Relaxed structures: Pnma CaZrO3(001) on Fd-3m Ge(110)

1 cell of CaZrO3(001) on 2 of Ge(110), with [100] along [001]; the film is strained by +0.0% and −1.9% in the plane and +0.9% along its normal. The learned potential PET-MAD placed the film on the substrate, for up to three pairs of terminations. DFT then relaxed up to 6 Å on each side of the interface, with the rest of the substrate held and the rest of the film rigid, and the same atoms of each slab alone.

The interface (14 Ca, 44 Ge, 4 H, 42 O and 14 Zr atoms), relaxed in r2SCAN+rVV10:
118
Lattice="0 5.658 0 -8.0016 0 0 0 0 56" pbc="T T F"
H -7.991 1.942 7.222
H -3.99 1.942 7.222
H -6 5.136 7.218
H -1.999 5.136 7.218
Ge -7.998 2.852 8.463
Ge -3.997 2.852 8.463
Ge -5.997 4.229 8.463
Ge -1.997 4.229 8.463
Ge -5.998 0.001 10.435
Ge -1.997 0.001 10.435
Ge -7.998 1.418 10.435
Ge -3.997 1.418 10.435
Ge -8 2.829 12.437
Ge -3.999 2.829 12.437
Ge -5.999 4.246 12.437
Ge -1.998 4.246 12.437
Ge -6.001 0 14.438
Ge -2 0 14.438
Ge -4.001 1.415 14.438
Ge 0 1.415 14.438
Ge -4.001 2.829 16.438
Ge 0 2.829 16.438
Ge -6.001 4.244 16.438
Ge -2 4.244 16.438
Ge -6.001 0 18.439
Ge -2 0 18.439
Ge -4.001 1.415 18.439
Ge 0 1.415 18.439
Ge -4.001 2.829 20.439
Ge 0 2.829 20.439
Ge -6.001 4.244 20.439
Ge -2 4.244 20.439
Ge -6.001 0 22.439
Ge -2 0 22.439
Ge -4.001 1.415 22.439
Ge 0 1.415 22.439
Ge -7.996 2.838 24.435
Ge -4.005 2.838 24.435
Ge -2 4.249 24.45
Ge -6 4.259 24.446
Ge -7.997 1.395 26.414
Ge -4.002 1.395 26.414
Ge -6 5.628 26.481
Ge -1.999 5.657 26.458
Ge -3.947 2.965 28.297
Ge -0.049 2.965 28.297
Ge -5.999 4.396 28.609
Ge -1.998 4.49 28.607
O -3.865 2.035 29.959
O -0.128 2.035 29.959
Ca -5.997 1.026 30.649
Ca -1.995 0.94 30.952
Zr -7.978 3.674 31.282
Zr -4.014 3.674 31.281
O -5.996 3.218 31.408
O -1.996 3.62 31.698
O -7.682 5.584 31.961
O -4.312 5.583 31.961
O -7.875 2.742 33.074
O -4.116 2.742 33.075
O -1.996 0.927 33.296
Zr -3.973 0.814 33.873
Zr -0.018 0.814 33.875
Ca -5.996 3.817 33.884
Ca -1.995 3.341 34.028
O -5.997 0.585 34.376
O -3.567 4.803 35.053
O -0.424 4.804 35.053
O -3.542 1.906 35.61
O -0.458 1.911 35.607
O -5.994 3.375 36.119
Ca -2 0.512 36.653
Zr -7.996 3.612 36.721
Zr -3.994 3.612 36.722
Ca -5.989 1.055 36.79
O -1.996 3.847 37.324
O -7.538 5.317 37.833
O -4.452 5.316 37.834
O -7.538 2.488 38.42
O -4.449 2.489 38.422
O -1.997 1.015 38.931
Zr -7.997 0.783 39.532
Zr -3.995 0.783 39.533
Ca -5.989 3.884 39.466
Ca -2 3.342 39.601
O -5.995 0.55 40.136
O -3.542 4.736 40.645
O -0.454 4.739 40.646
O -3.542 1.906 41.232
O -0.458 1.911 41.229
O -5.994 3.375 41.74
Ca -2 0.512 42.275
Zr -7.996 3.612 42.343
Zr -3.994 3.612 42.344
Ca -5.989 1.055 42.411
O -1.996 3.847 42.945
O -7.538 5.317 43.455
O -4.452 5.316 43.456
O -7.512 2.465 44.016
O -4.481 2.464 44.017
O -1.994 1.008 44.564
Ca -5.996 3.91 45.041
Zr -7.995 0.822 45.179
Zr -3.994 0.822 45.182
Ca -1.996 3.326 45.184
O -5.995 0.513 45.791
O -3.648 4.622 46.138
O -0.343 4.622 46.138
O -3.615 1.962 46.822
O -0.371 1.961 46.823
Zr -3.923 3.859 47.942
Zr -0.065 3.859 47.94
Ca -5.996 0.978 48.036
O -5.995 3.343 47.963
Ca -1.994 1.037 48.253
O -1.994 3.384 48.595
O -7.927 5.606 48.779
O -4.058 5.61 48.777

The strained slab of Pnma CaZrO3(001) alone (14 Ca, 42 O and 14 Zr atoms), relaxed in r2SCAN+rVV10:
70
Lattice="0 5.658 0 -8.0016 0 0 0 0 32" pbc="T T F"
O -3.933 1.632 6.751
O -0.056 1.634 6.75
O -5.995 3.86 6.934
Ca -5.996 0.543 7.281
Ca -1.993 0.6 7.498
Zr -7.925 3.381 7.585
Zr -4.066 3.381 7.585
O -1.995 3.893 7.553
O -7.623 5.267 8.714
O -4.371 5.265 8.715
O -7.638 2.609 9.385
O -4.352 2.608 9.385
O -1.995 1.07 9.741
Ca -5.994 3.92 10.339
Zr -7.994 0.764 10.355
Zr -3.996 0.763 10.353
Ca -1.993 3.325 10.504
O -5.996 0.58 10.964
O -3.509 4.772 11.511
O -0.48 4.773 11.511
O -3.54 1.921 12.079
O -0.457 1.925 12.075
O -5.993 3.389 12.587
Ca -1.999 0.527 13.121
Zr -7.995 3.626 13.19
Zr -3.993 3.626 13.191
Ca -5.987 1.069 13.258
O -1.995 3.861 13.792
O -7.537 5.331 14.301
O -4.451 5.33 14.302
O -7.537 2.502 14.889
O -4.448 2.503 14.89
O -1.996 1.029 15.399
Ca -5.987 3.898 15.934
Zr -7.996 0.798 16
Zr -3.994 0.798 16.001
Ca -1.998 3.356 16.069
O -5.993 0.565 16.604
O -3.541 4.75 17.113
O -0.453 4.753 17.114
O -3.54 1.921 17.7
O -0.457 1.925 17.697
O -5.993 3.389 18.209
Ca -1.999 0.527 18.743
Zr -7.995 3.626 18.811
Zr -3.993 3.626 18.812
Ca -5.987 1.069 18.88
O -1.995 3.861 19.413
O -7.537 5.331 19.923
O -4.451 5.33 19.924
O -7.511 2.48 20.485
O -4.48 2.478 20.485
O -1.993 1.022 21.032
Ca -5.995 3.924 21.509
Zr -7.994 0.836 21.648
Zr -3.993 0.836 21.65
Ca -1.994 3.34 21.652
O -5.994 0.527 22.259
O -3.647 4.636 22.606
O -0.342 4.636 22.606
O -3.614 1.977 23.29
O -0.37 1.976 23.291
O -5.993 3.358 24.431
Zr -3.922 3.873 24.41
Zr -0.064 3.873 24.409
Ca -5.995 0.992 24.505
Ca -1.993 1.051 24.721
O -1.993 3.398 25.063
O -7.926 5.62 25.247
O -4.056 5.624 25.246
